Relaxed point defects in LiSb3O8 (P21/c)

Each is one defect in a periodic cell, named by the atoms that it adds and removes. Nearby atoms may have rearranged, and its site needn't be the most stable one. Unless it was free, the lattice is the bulk crystal's, which may come from another functional.

One interstitial Li atom (Li9O64Sb24, charge +1), loosely relaxed in r2SCAN:
97
Lattice="5.6235 -9.4423 0.0425 -5.6235 -9.4423 -0.0425 -4.39 0 -10.2683" pbc="T T T"
Li -4.396 -18.862 -10.255
Sb -7.202 -7.085 -10.277
Li -4.396 -4.754 -10.259
Li -4.441 -11.805 -10.19
Sb -1.506 -11.804 -10.207
Li -4.374 -9.185 -10.229
Sb -1.579 -7.083 -10.234
O -6.005 -13.08 -9.458
O -6.064 -8.469 -9.451
O -3.167 -17.327 -9.417
O -0.442 -8.455 -9.399
O -3.15 -7.89 -9.396
O -6.025 -3.746 -9.433
O -3.184 -3.208 -9.394
O -3.077 -12.652 -9.349
O -1.679 -15.489 -8.461
O -4.546 -15.086 -8.457
O -7.332 -10.771 -8.524
O -4.551 -10.46 -8.527
O -1.679 -6.017 -8.479
O -4.54 -5.659 -8.457
O -1.667 -10.765 -8.443
O 1.077 -10.37 -8.419
Sb -3.358 -16.438 -7.675
Sb -6.021 -14.049 -7.727
Sb -6.023 -9.381 -7.737
Sb -0.389 -9.339 -7.669
Sb -3.356 -6.983 -7.666
Sb -6.011 -4.644 -7.707
Sb -3.373 -2.269 -7.665
Sb -3.311 -11.717 -7.61
O -7.706 -8.422 -6.951
O -4.821 -8.054 -6.957
O -2.066 -13.137 -6.868
O -4.825 -12.728 -6.927
O -2.076 -8.392 -6.899
O 0.784 -8.003 -6.885
O -2.084 -3.68 -6.902
O -4.849 -3.29 -6.922
O -6.242 -10.278 -6.004
O -0.615 -5.527 -5.959
O -3.332 -15.56 -5.946
O -0.611 -15.007 -5.945
O -3.353 -10.783 -5.934
O -0.628 -10.253 -5.944
O -3.337 -6.099 -5.939
O -3.34 -1.38 -5.941
Li -5.025 -11.809 -5.152
Sb -2.194 -14.202 -5.115
Li 0.627 -11.806 -5.097
Sb -2.197 -9.411 -5.124
Sb 3.424 -9.445 -5.086
Li -5.009 -7.083 -5.142
Li 0.618 -7.088 -5.096
Sb -2.193 -4.722 -5.118
O -1.058 -17.51 -4.308
O -3.767 -13.361 -4.299
O -1.044 -12.827 -4.302
O -3.783 -8.606 -4.296
O -1.061 -8.05 -4.298
O -3.775 -3.895 -4.284
O -1.057 -3.344 -4.3
O 1.847 -8.641 -4.239
O -5.162 -10.886 -3.357
O -2.323 -10.472 -3.369
O 0.433 -15.566 -3.286
O -2.317 -15.218 -3.341
O 0.44 -10.889 -3.311
O 3.318 -10.483 -3.298
O 0.45 -6.171 -3.312
O -2.31 -5.745 -3.336
Sb -1.038 -16.629 -2.579
Sb -1.072 -11.894 -2.622
Sb -4.006 -9.526 -2.576
Sb -1.037 -7.174 -2.569
Sb -1.023 -2.455 -2.575
Sb 1.627 -14.23 -2.508
Sb 1.628 -9.562 -2.512
Sb 1.617 -4.829 -2.529
O -2.732 -12.842 -1.798
O -5.485 -8.517 -1.831
O 0.147 -8.529 -1.788
O -2.716 -8.12 -1.784
O 0.145 -3.804 -1.779
O -2.694 -3.392 -1.763
O 0.15 -13.168 -1.716
O 2.908 -8.145 -1.723
O -1.323 -10.961 -0.887
O -1.24 -15.721 -0.846
O 1.676 -15.143 -0.794
O 1.613 -10.511 -0.775
O -3.998 -10.414 -0.846
O -1.225 -6.284 -0.827
O 1.676 -5.707 -0.797
O -1.216 -1.523 -0.844
Li -0.01 -14.445 -0.023
Sb -2.905 -11.806 -0.038
